Relaxed structures: TaNb10

Hydrostatic pressure was applied to TaNb10. The atoms and the lattice relaxed at each pressure.

TaNb10 (C2/m), at 5 GPa, relaxed in r2SCAN (VASP):
{"group": "C2/m", "cell": {"a": 16.682, "b": 3.268, "c": 7.314, "beta": 105.12}, "sites": [["Nb", "4i", 0.0456, 0.5, 0.7251], ["Nb", "4i", 0.0907, 0, 0.4509], ["Nb", "4i", 0.137, 0.5, 0.1817], ["Nb", "4i", 0.1811, 0, 0.9096], ["Nb", "4i", 0.2266, 0.5, 0.6361], ["Ta", "2a", 0, 0, 0]]}

TaNb10 (C2/m), at 5 GPa, relaxed in PBEsol (VASP):
{"group": "C2/m", "cell": {"a": 16.548, "b": 3.239, "c": 7.233, "beta": 105.04}, "sites": [["Nb", "4i", 0.0457, 0.5, 0.7254], ["Nb", "4i", 0.0907, 0, 0.4517], ["Nb", "4i", 0.1369, 0.5, 0.1818], ["Nb", "4i", 0.1812, 0, 0.9095], ["Nb", "4i", 0.2268, 0.5, 0.6362], ["Ta", "2a", 0, 0, 0]]}

TaNb10 (C2/m), at 10 GPa, relaxed in r2SCAN (VASP):
{"group": "C2/m", "cell": {"a": 16.558, "b": 3.242, "c": 7.246, "beta": 105.06}, "sites": [["Nb", "4i", 0.0457, 0.5, 0.725], ["Nb", "4i", 0.0907, 0, 0.4512], ["Nb", "4i", 0.137, 0.5, 0.1818], ["Nb", "4i", 0.1811, 0, 0.9096], ["Nb", "4i", 0.2267, 0.5, 0.6362], ["Ta", "2a", 0, 0, 0]]}

TaNb10 (C2/m), at 10 GPa, relaxed in PBEsol (VASP):
{"group": "C2/m", "cell": {"a": 16.419, "b": 3.213, "c": 7.177, "beta": 105.04}, "sites": [["Nb", "4i", 0.0458, 0.5, 0.7254], ["Nb", "4i", 0.0907, 0, 0.4519], ["Nb", "4i", 0.137, 0.5, 0.182], ["Nb", "4i", 0.1813, 0, 0.9095], ["Nb", "4i", 0.2268, 0.5, 0.6363], ["Ta", "2a", 0, 0, 0]]}

TaNb10 (C2/m), at 15 GPa, relaxed in r2SCAN (VASP):
{"group": "C2/m", "cell": {"a": 16.442, "b": 3.218, "c": 7.188, "beta": 105.04}, "sites": [["Nb", "4i", 0.0458, 0.5, 0.725], ["Nb", "4i", 0.0907, 0, 0.4514], ["Nb", "4i", 0.137, 0.5, 0.182], ["Nb", "4i", 0.1812, 0, 0.9097], ["Nb", "4i", 0.2267, 0.5, 0.6363], ["Ta", "2a", 0, 0, 0]]}

TaNb10 (C2/m), at 15 GPa, relaxed in PBEsol (VASP):
{"group": "C2/m", "cell": {"a": 16.298, "b": 3.191, "c": 7.126, "beta": 105.07}, "sites": [["Nb", "4i", 0.0458, 0.5, 0.7254], ["Nb", "4i", 0.0907, 0, 0.452], ["Nb", "4i", 0.137, 0.5, 0.1822], ["Nb", "4i", 0.1813, 0, 0.9096], ["Nb", "4i", 0.2268, 0.5, 0.6363], ["Ta", "2a", 0, 0, 0]]}
